Relaxed surfaces of TaZn10Al11Cu2Pd24 (P-3m1)

Miller indices refer to the conventional cell with roughly a = 8.6 Å, c = 10.5 Å. A slab's termination, or an adsorbate's site, needn't be the most stable one. Unless it was free, the lattice is the bulk crystal's, which may come from another functional.

A (01-12) slab with H added as an adsorbate (Al22Cu4HPd48Ta2Zn20), relaxed in r2SCAN with the first 48 atoms held:
97
Lattice="8.6159 0 0 0 18.2759 0 0 0 21.4629" pbc="T T F"
Zn 2.148 3.02 6.14
Zn 6.468 3.02 6.14
Al 2.109 6.091 6.231
Al 6.507 6.091 6.231
Zn 2.15 9.171 6.159
Zn 6.466 9.171 6.159
Zn 2.145 15.224 6.165
Zn 6.47 15.224 6.165
Pd 0 4.577 6.348
Pd 4.308 4.57 6.33
Pd 4.308 7.591 6.313
Pd 4.308 10.661 6.347
Al 2.172 12.183 6.294
Al 6.444 12.183 6.294
Pd 0 13.664 6.342
Al 2.16 18.269 6.275
Al 6.456 18.269 6.275
Pd 0 1.488 6.352
Pd 4.308 1.504 6.353
Pd 0 7.632 6.374
Pd 0 10.68 6.378
Pd 4.308 13.711 6.378
Pd 0 16.774 6.356
Pd 4.308 16.773 6.381
Pd 2.13 1.524 8.392
Pd 6.486 1.524 8.392
Al 0 3.019 8.376
Al 4.308 2.962 8.412
Pd 2.151 4.573 8.422
Pd 6.464 4.573 8.422
Zn 0 6.093 8.416
Ta 4.308 6.093 8.416
Pd 2.151 7.613 8.409
Pd 6.464 7.613 8.409
Al 4.308 9.224 8.42
Pd 2.13 10.662 8.439
Pd 6.486 10.662 8.439
Zn 0 12.206 8.411
Cu 4.308 12.161 8.382
Pd 2.178 13.707 8.439
Pd 6.438 13.707 8.439
Zn 0 15.231 8.416
Al 4.308 15.231 8.416
Pd 2.178 16.755 8.393
Pd 6.438 16.755 8.393
Zn 0 18.255 8.42
Cu 4.308 0.025 8.45
Al 0 9.167 8.456
Zn 2.153 3.018 10.545
Zn 6.495 3.036 10.514
Pd 0.019 4.544 10.492
Pd 0.015 7.631 10.507
Pd 4.322 7.633 10.542
Zn 2.166 9.152 10.547
Zn 6.479 9.151 10.549
Pd 0.014 10.694 10.52
Pd 4.323 10.688 10.524
Pd 0.02 13.683 10.532
Pd 4.323 13.698 10.516
Zn 2.145 15.238 10.531
Zn 6.507 15.223 10.504
Pd 4.316 16.707 10.542
Al 2.225 18.262 10.492
Al 6.422 18.262 10.508
Pd 0.021 1.468 10.555
Pd 4.316 1.537 10.559
Pd 4.326 4.557 10.55
Al 2.131 6.085 10.642
Al 6.516 6.091 10.629
Al 2.182 12.202 10.556
Al 6.466 12.199 10.554
Pd 0.027 16.796 10.564
Pd 2.235 1.481 12.628
Pd 6.491 1.538 12.583
Pd 2.196 4.491 12.617
Pd 6.467 4.509 12.605
Cu 0.027 6.073 12.64
Pd 6.499 7.648 12.595
Pd 2.164 7.655 12.596
Pd 2.163 10.681 12.574
Pd 6.495 10.679 12.576
Pd 6.471 13.741 12.589
Pd 2.186 13.751 12.597
Pd 6.481 16.71 12.586
Pd 2.24 16.759 12.629
Al 0.029 3.077 12.707
Al 0.022 9.165 12.653
Cu 0.021 12.202 12.689
Al 0.028 15.181 12.72
Al 4.331 15.151 12.7
Ta 8.598 18.253 12.743
Al 4.338 3.057 12.773
Zn 4.332 6.116 12.797
Zn 4.332 9.185 12.783
Zn 4.33 12.174 12.781
Zn 4.423 18.26 12.765
H 1.718 18.261 13.728

A (01-12) slab with N added as an adsorbate (Al22Cu4NPd48Ta2Zn20), relaxed in r2SCAN with the first 48 atoms held:
97
Lattice="8.6159 0 0 0 18.2759 0 0 0 21.4629" pbc="T T F"
Zn 2.148 3.02 6.14
Zn 6.468 3.02 6.14
Al 2.109 6.091 6.231
Al 6.507 6.091 6.231
Zn 2.15 9.171 6.159
Zn 6.466 9.171 6.159
Zn 2.145 15.224 6.165
Zn 6.47 15.224 6.165
Pd 0 4.577 6.348
Pd 4.308 4.57 6.33
Pd 4.308 7.591 6.313
Pd 4.308 10.661 6.347
Al 2.172 12.183 6.294
Al 6.444 12.183 6.294
Pd 0 13.664 6.342
Al 2.16 18.269 6.275
Al 6.456 18.269 6.275
Pd 0 1.488 6.352
Pd 4.308 1.504 6.353
Pd 0 7.632 6.374
Pd 0 10.68 6.378
Pd 4.308 13.711 6.378
Pd 0 16.774 6.356
Pd 4.308 16.773 6.381
Pd 2.13 1.524 8.392
Pd 6.486 1.524 8.392
Al 0 3.019 8.376
Al 4.308 2.962 8.412
Pd 2.151 4.573 8.422
Pd 6.464 4.573 8.422
Zn 0 6.093 8.416
Ta 4.308 6.093 8.416
Pd 2.151 7.613 8.409
Pd 6.464 7.613 8.409
Al 4.308 9.224 8.42
Pd 2.13 10.662 8.439
Pd 6.486 10.662 8.439
Zn 0 12.206 8.411
Cu 4.308 12.161 8.382
Pd 2.178 13.707 8.439
Pd 6.438 13.707 8.439
Zn 0 15.231 8.416
Al 4.308 15.231 8.416
Pd 2.178 16.755 8.393
Pd 6.438 16.755 8.393
Zn 0 18.255 8.42
Cu 4.308 0.025 8.45
Al 0 9.167 8.456
Al 6.43 0.012 10.511
Pd 0.014 1.499 10.522
Pd 4.304 1.542 10.533
Zn 2.146 3.038 10.513
Zn 6.482 3.027 10.52
Pd 0.006 4.546 10.492
Pd 0.013 7.629 10.511
Pd 4.322 7.628 10.546
Zn 2.166 9.142 10.544
Zn 6.48 9.145 10.545
Pd 0.017 10.705 10.529
Pd 4.325 10.679 10.522
Al 2.181 12.183 10.534
Al 6.473 12.188 10.537
Pd 4.328 13.676 10.497
Zn 2.129 15.245 10.537
Zn 6.499 15.226 10.521
Pd 4.297 16.712 10.512
Pd 4.32 4.555 10.55
Al 2.125 6.083 10.631
Al 6.509 6.086 10.627
Pd 0.029 13.712 10.567
Pd 8.595 16.806 10.554
Al 2.184 18.241 10.554
Pd 6.343 16.789 12.548
Pd 2.15 1.531 12.567
Pd 6.494 1.526 12.59
Pd 2.205 4.504 12.608
Pd 6.46 4.5 12.605
Cu 0.026 6.058 12.647
Pd 2.161 7.638 12.593
Pd 6.509 7.64 12.594
Pd 2.176 10.657 12.57
Pd 6.506 10.667 12.568
Pd 2.216 13.677 12.56
Pd 6.5 13.708 12.587
Pd 2.449 16.703 12.647
Al 0.02 3.08 12.702
Al 0.031 9.17 12.663
Cu 0.041 12.193 12.718
Al 4.388 15.095 12.652
Zn 4.348 0.106 12.844
Al 4.333 3.031 12.777
Zn 4.338 6.117 12.8
Zn 4.342 9.169 12.786
Zn 4.354 12.149 12.792
Al 0.009 15.133 12.841
Ta 0.051 18.162 12.891
N 0.554 16.637 13.798

A (01-12) slab with N added as an adsorbate (Al22Cu4NPd48Ta2Zn20), relaxed in r2SCAN with the first 48 atoms held:
97
Lattice="8.6159 0 0 0 18.2759 0 0 0 21.4629" pbc="T T F"
Zn 2.148 3.02 6.14
Zn 6.468 3.02 6.14
Al 2.109 6.091 6.231
Al 6.507 6.091 6.231
Zn 2.15 9.171 6.159
Zn 6.466 9.171 6.159
Zn 2.145 15.224 6.165
Zn 6.47 15.224 6.165
Pd 0 4.577 6.348
Pd 4.308 4.57 6.33
Pd 4.308 7.591 6.313
Pd 4.308 10.661 6.347
Al 2.172 12.183 6.294
Al 6.444 12.183 6.294
Pd 0 13.664 6.342
Al 2.16 18.269 6.275
Al 6.456 18.269 6.275
Pd 0 1.488 6.352
Pd 4.308 1.504 6.353
Pd 0 7.632 6.374
Pd 0 10.68 6.378
Pd 4.308 13.711 6.378
Pd 0 16.774 6.356
Pd 4.308 16.773 6.381
Pd 2.13 1.524 8.392
Pd 6.486 1.524 8.392
Al 0 3.019 8.376
Al 4.308 2.962 8.412
Pd 2.151 4.573 8.422
Pd 6.464 4.573 8.422
Zn 0 6.093 8.416
Ta 4.308 6.093 8.416
Pd 2.151 7.613 8.409
Pd 6.464 7.613 8.409
Al 4.308 9.224 8.42
Pd 2.13 10.662 8.439
Pd 6.486 10.662 8.439
Zn 0 12.206 8.411
Cu 4.308 12.161 8.382
Pd 2.178 13.707 8.439
Pd 6.438 13.707 8.439
Zn 0 15.231 8.416
Al 4.308 15.231 8.416
Pd 2.178 16.755 8.393
Pd 6.438 16.755 8.393
Zn 0 18.255 8.42
Cu 4.308 0.025 8.45
Al 0 9.167 8.456
Pd 0 1.508 10.507
Pd 4.308 1.537 10.539
Zn 2.142 3.033 10.517
Zn 6.474 3.033 10.517
Pd 0 4.55 10.492
Pd 4.308 4.554 10.549
Pd 0 7.632 10.511
Pd 4.308 7.632 10.545
Zn 2.151 9.143 10.544
Zn 6.465 9.143 10.544
Pd 0 10.707 10.53
Pd 4.308 10.68 10.519
Al 2.164 12.183 10.531
Al 6.451 12.183 10.531
Pd 4.308 13.679 10.498
Zn 2.119 15.234 10.534
Zn 6.497 15.234 10.534
Pd 4.308 16.71 10.531
Pd 0 16.817 10.543
Al 2.187 18.256 10.543
Al 6.429 18.256 10.543
Al 2.117 6.087 10.628
Al 6.499 6.087 10.628
Pd 0 13.706 10.559
Pd 2.152 1.528 12.579
Pd 6.464 1.528 12.579
Pd 2.183 4.506 12.606
Pd 6.433 4.506 12.606
Cu 0 6.06 12.648
Pd 2.134 7.639 12.594
Pd 6.482 7.639 12.594
Pd 2.141 10.661 12.568
Pd 6.475 10.661 12.568
Pd 2.185 13.68 12.569
Pd 6.431 13.68 12.569
Pd 2.3 16.723 12.62
Pd 6.316 16.723 12.62
Al 0 3.098 12.704
Al 0 9.17 12.664
Cu 0 12.198 12.724
Al 4.308 15.126 12.655
Zn 4.308 0.055 12.84
Al 4.308 3.042 12.777
Zn 4.308 6.123 12.801
Zn 4.308 9.168 12.786
Zn 4.308 12.134 12.795
Al 0 15.041 12.848
Ta 0 18.245 12.855
N 0 16.645 13.767
